Relaxed structures from a DFT study of these cases:
- the reaction In* + iPrOH(g) → In(OiPr)* + H* (on O) at a top In atom (originally bonded to 5 O) on bare bixbyite In2O3(111)
- a top In atom (originally bonded to 5 O) carrying 1 OiPr (the surface has 1 H on its O atoms) on bare bixbyite In2O3(111)

They can include metastable forms and reference structures, such as a clean host or a free molecule. Learned potentials proposed many of the starting structures, and made any amorphous part.

A slab (C3H8In48O73), relaxed in r2SCAN+rVV10 with the first 40 atoms held:
132
Lattice="14.3236 0 0 -7.1618 12.4046 0 0 0 27.5" pbc="T T F"
O -0.072 6.263 6
O 1.769 9.211 6
O -1.705 9.331 6
O 3.417 6.011 6.369
O -3.668 6.436 6.37
O 0.243 12.359 6.369
O 10.505 0.03 6.508
O 8.788 2.981 6.468
O 1.933 3.287 6.508
O 5.347 3.3 6.468
O 7.343 6.12 6.468
O 9.039 9.083 6.508
In -0.003 8.268 6.784
In 6.966 1.944 6.857
In 9.152 5.06 6.857
In 5.36 5.396 6.857
In -1.804 5.543 6.966
In 3.259 8.071 6.965
In -1.463 11.191 6.966
In 10.611 2.016 7.104
In 3.6 2.203 7.105
In 1.517 5.307 7.093
In 7.267 8.181 7.105
In -3.327 8.433 7.094
In 1.802 11.065 7.093
In 0.326 2.225 7.333
In -5.4 11.005 7.333
In 5.066 11.575 7.333
O 1.904 0.682 7.372
O 12.775 1.308 7.37
O 6.798 10.41 7.373
O 5.116 0.781 7.595
O 11.085 4.04 7.595
O 5.277 7.579 7.595
O -0.346 4.232 7.854
O 3.665 9.989 7.854
O -3.326 10.585 7.854
O 1.596 7.308 8.069
O -1.633 7.364 8.07
O 0.03 10.133 8.069
O 7.2 2.209 8.969
O 5.441 5.041 8.971
O 8.805 5.143 8.953
O 10.516 1.814 9.23
O 3.484 2.387 9.245
O 7.489 8.211 9.228
O 1.935 4.856 9.389
O -3.912 8.295 9.357
O 1.976 11.644 9.361
O 0.307 1.992 9.466
O -5.596 11.142 9.468
O 5.278 11.68 9.465
In 2.044 0.829 9.817
In 5.346 1.307 9.779
In 12.579 1.362 9.824
In 10.522 3.99 9.751
In 5.596 7.115 9.761
In 6.845 10.215 9.822
In -0.01 4.143 9.968
In 7.147 4.135 9.999
In -3.582 10.33 9.96
In 3.576 10.334 9.971
In 1.739 6.906 10.118
In -2.049 7.444 10.116
In 0.306 10.459 10.114
In 8.716 1.145 10.187
In 3.795 4.27 10.249
In 8.974 6.976 10.169
O -0.313 6.289 10.482
O 1.869 8.994 10.485
O -1.57 9.534 10.48
O -1.941 3.405 10.573
O 5.175 9.022 10.577
O -3.258 12.369 10.582
O 6.825 0.064 10.705
O 10.85 5.888 10.707
O 3.787 6.444 10.73
O 8.868 3.219 10.984
O 7.127 6.086 10.96
O 5.506 3.12 11.076
O 1.642 0.93 11.87
O 12.722 0.969 11.873
O 7.116 10.557 11.866
O 0.32 4.056 12.085
O -3.848 10.054 12.078
O 3.494 10.688 12.083
O 9.056 0.68 12.324
O 9.202 7.499 12.339
O 3.245 4.187 12.43
In -0.339 6.056 12.619
O 1.536 6.966 12.589
O -1.914 7.591 12.581
In 2.085 9.114 12.619
In -1.757 9.668 12.613
O 0.355 10.275 12.583
In 7.053 0.097 12.833
In -1.543 2.971 12.847
In 10.715 6.07 12.837
In -3.879 12.151 12.793
In 3.676 6.273 12.865
In 5.344 9.615 12.859
In 11.056 0.199 12.972
In 1.748 2.756 12.971
In 8.599 9.483 12.973
In 8.971 2.873 13.085
In 7.382 6.378 13.064
In 14.309 0.008 13.153
In 5.251 3.346 13.242
O -1.944 4.988 13.441
O 5.55 5.452 13.354
O -1.901 11.599 13.412
O 7.018 2.134 13.47
O 8.975 4.979 13.462
O 3.792 8.267 13.46
O 3.557 1.702 13.625
O 10.902 2.257 13.585
O 6.916 8.353 13.593
O 0.049 2.012 13.941
O -5.483 11.335 13.936
O 5.382 11.473 13.945
H 3.851 1.957 14.556
O 4.612 3.215 15.235
H 7.16 4.205 15.432
H 6.042 2.21 16.33
C 5.489 3.164 16.343
C 6.507 4.296 16.306
H 5.995 5.26 16.254
H 7.142 4.281 17.195
H 3.911 2.419 17.612
C 4.648 3.223 17.609
H 4.116 4.176 17.656
H 5.27 3.127 18.501

A slab (C3H8In48O73), relaxed in r2SCAN+rVV10 with the first 40 atoms held:
132
Lattice="14.3236 0 0 -7.1618 12.4046 0 0 0 27.5" pbc="T T F"
O -0.072 6.263 6
O 1.769 9.211 6
O -1.705 9.331 6
O 3.417 6.011 6.369
O -3.668 6.436 6.37
O 0.243 12.359 6.369
O 10.505 0.03 6.508
O 8.788 2.981 6.468
O 1.933 3.287 6.508
O 5.347 3.3 6.468
O 7.343 6.12 6.468
O 9.039 9.083 6.508
In -0.003 8.268 6.784
In 6.966 1.944 6.857
In 9.152 5.06 6.857
In 5.36 5.396 6.857
In -1.804 5.543 6.966
In 3.259 8.071 6.965
In -1.463 11.191 6.966
In 10.611 2.016 7.104
In 3.6 2.203 7.105
In 1.517 5.307 7.093
In 7.267 8.181 7.105
In -3.327 8.433 7.094
In 1.802 11.065 7.093
In 0.326 2.225 7.333
In -5.4 11.005 7.333
In 5.066 11.575 7.333
O 1.904 0.682 7.372
O 12.775 1.308 7.37
O 6.798 10.41 7.373
O 5.116 0.781 7.595
O 11.085 4.04 7.595
O 5.277 7.579 7.595
O -0.346 4.232 7.854
O 3.665 9.989 7.854
O -3.326 10.585 7.854
O 1.596 7.308 8.069
O -1.633 7.364 8.07
O 0.03 10.133 8.069
O 7.203 2.207 8.967
O 5.44 5.043 8.971
O 8.806 5.14 8.952
O 10.515 1.812 9.232
O 3.483 2.386 9.243
O 7.488 8.213 9.228
O 1.935 4.857 9.385
O -3.911 8.294 9.355
O 1.975 11.645 9.364
O 0.308 1.992 9.468
O -5.596 11.141 9.469
O 5.278 11.681 9.466
In 2.045 0.828 9.814
In 5.347 1.308 9.778
In 12.579 1.363 9.825
In 10.52 3.988 9.751
In 5.591 7.116 9.765
In 6.845 10.216 9.822
In -0.011 4.145 9.966
In 7.146 4.134 9.998
In -3.581 10.328 9.959
In 3.576 10.336 9.972
In 1.743 6.905 10.119
In -2.049 7.442 10.115
In 0.307 10.458 10.115
In 8.714 1.145 10.19
In 3.796 4.271 10.244
In 8.975 6.976 10.163
O -0.312 6.289 10.483
O 1.871 8.994 10.485
O -1.57 9.532 10.479
O -1.941 3.404 10.572
O 5.175 9.024 10.579
O -3.257 12.368 10.582
O 6.824 0.064 10.707
O 10.85 5.886 10.707
O 3.787 6.444 10.744
O 7.132 6.088 10.95
O 8.867 3.218 10.988
O 5.51 3.117 11.07
O 1.648 0.927 11.871
O 12.722 0.971 11.876
O 7.117 10.558 11.867
O 0.314 4.054 12.083
O -3.848 10.048 12.077
O 3.492 10.692 12.084
O 9.045 0.685 12.337
O 9.204 7.499 12.336
O 3.239 4.172 12.396
In -0.341 6.055 12.621
O 1.531 6.967 12.59
O -1.916 7.588 12.581
In 2.086 9.113 12.619
In -1.755 9.662 12.612
O 0.355 10.273 12.58
In 7.044 0.099 12.835
In -1.543 2.971 12.848
In 10.715 6.067 12.836
In -3.878 12.141 12.787
In 3.662 6.261 12.889
In 5.342 9.614 12.859
In 11.053 0.201 12.975
In 1.75 2.757 12.952
In 8.598 9.481 12.972
In 8.959 2.875 13.09
In 7.388 6.381 13.051
In 14.308 0.007 13.153
In 5.248 3.35 13.243
O 5.563 5.45 13.324
O -1.944 4.987 13.444
O -1.902 11.591 13.414
O 6.996 2.14 13.473
O 8.973 4.979 13.463
O 3.792 8.267 13.46
O 3.587 1.695 13.619
O 10.897 2.259 13.581
O 6.916 8.352 13.592
O 0.06 2.013 13.941
O -5.482 11.335 13.935
O 5.381 11.474 13.945
H 3.795 1.94 14.558
H 3.369 5.042 14.934
O 4.558 3.351 15.231
C 3.825 4.409 15.761
H 1.998 3.234 15.954
H 5.508 5.732 15.956
C 2.647 3.871 16.565
C 4.702 5.343 16.579
H 2.039 4.678 16.98
H 4.13 6.185 16.977
H 3.026 3.26 17.387
H 5.139 4.787 17.411

A slab (C3H8In48O73), relaxed in r2SCAN+rVV10 with the first 40 atoms held:
132
Lattice="14.3236 0 0 -7.1618 12.4046 0 0 0 27.5" pbc="T T F"
O -0.072 6.263 6
O 1.769 9.211 6
O -1.705 9.331 6
O 3.417 6.011 6.369
O -3.668 6.436 6.37
O 0.243 12.359 6.369
O 10.505 0.03 6.508
O 8.788 2.981 6.468
O 1.933 3.287 6.508
O 5.347 3.3 6.468
O 7.343 6.12 6.468
O 9.039 9.083 6.508
In -0.003 8.268 6.784
In 6.966 1.944 6.857
In 9.152 5.06 6.857
In 5.36 5.396 6.857
In -1.804 5.543 6.966
In 3.259 8.071 6.965
In -1.463 11.191 6.966
In 10.611 2.016 7.104
In 3.6 2.203 7.105
In 1.517 5.307 7.093
In 7.267 8.181 7.105
In -3.327 8.433 7.094
In 1.802 11.065 7.093
In 0.326 2.225 7.333
In -5.4 11.005 7.333
In 5.066 11.575 7.333
O 1.904 0.682 7.372
O 12.775 1.308 7.37
O 6.798 10.41 7.373
O 5.116 0.781 7.595
O 11.085 4.04 7.595
O 5.277 7.579 7.595
O -0.346 4.232 7.854
O 3.665 9.989 7.854
O -3.326 10.585 7.854
O 1.596 7.308 8.069
O -1.633 7.364 8.07
O 0.03 10.133 8.069
O 7.203 2.207 8.968
O 5.44 5.043 8.971
O 8.806 5.14 8.952
O 10.515 1.812 9.231
O 3.483 2.386 9.244
O 7.488 8.213 9.228
O 1.935 4.857 9.385
O -3.911 8.294 9.355
O 1.976 11.644 9.364
O 0.308 1.992 9.467
O -5.596 11.141 9.469
O 5.278 11.681 9.466
In 2.045 0.828 9.814
In 5.347 1.308 9.778
In 12.579 1.363 9.825
In 10.52 3.988 9.752
In 5.592 7.116 9.765
In 6.845 10.215 9.822
In -0.011 4.144 9.966
In 7.147 4.134 9.998
In -3.581 10.328 9.959
In 3.576 10.335 9.972
In 1.743 6.906 10.119
In -2.049 7.442 10.115
In 0.307 10.458 10.115
In 8.714 1.145 10.19
In 3.796 4.271 10.244
In 8.974 6.976 10.163
O -0.312 6.289 10.483
O 1.871 8.993 10.485
O -1.57 9.532 10.479
O -1.941 3.404 10.572
O 5.175 9.023 10.578
O -3.257 12.368 10.582
O 6.824 0.064 10.707
O 10.85 5.886 10.707
O 3.787 6.444 10.742
O 8.867 3.218 10.988
O 7.131 6.088 10.951
O 5.51 3.118 11.07
O 1.647 0.927 11.871
O 12.723 0.971 11.876
O 7.117 10.558 11.866
O 0.314 4.055 12.083
O -3.849 10.049 12.077
O 3.493 10.691 12.084
O 9.047 0.684 12.336
O 9.204 7.499 12.336
O 3.239 4.174 12.398
In -0.34 6.055 12.621
O 1.531 6.967 12.591
O -1.916 7.588 12.581
In 2.086 9.113 12.619
In -1.755 9.663 12.612
O 0.355 10.273 12.58
In 7.045 0.099 12.835
In -1.542 2.971 12.849
In 10.715 6.067 12.836
In -3.877 12.142 12.789
In 3.663 6.262 12.886
In 5.342 9.614 12.859
In 11.053 0.201 12.975
In 1.751 2.756 12.953
In 8.598 9.481 12.972
In 8.96 2.875 13.09
In 7.387 6.381 13.052
In 14.308 0.007 13.153
In 5.25 3.349 13.242
O 5.561 5.451 13.329
O -1.944 4.987 13.444
O -1.902 11.591 13.413
O 6.998 2.139 13.47
O 8.973 4.979 13.462
O 3.792 8.266 13.46
O 3.584 1.696 13.619
O 10.898 2.259 13.581
O 6.916 8.352 13.592
O 0.061 2.013 13.942
O -5.482 11.335 13.936
O 5.382 11.474 13.946
H 3.803 1.947 14.557
H 3.357 5.006 14.954
O 4.571 3.331 15.234
C 3.83 4.38 15.773
H 5.494 5.731 15.948
H 2.023 3.18 15.991
C 2.672 3.825 16.593
C 4.707 5.323 16.583
H 2.058 4.623 17.017
H 4.128 6.151 16.999
H 3.071 3.22 17.41
H 5.168 4.767 17.401
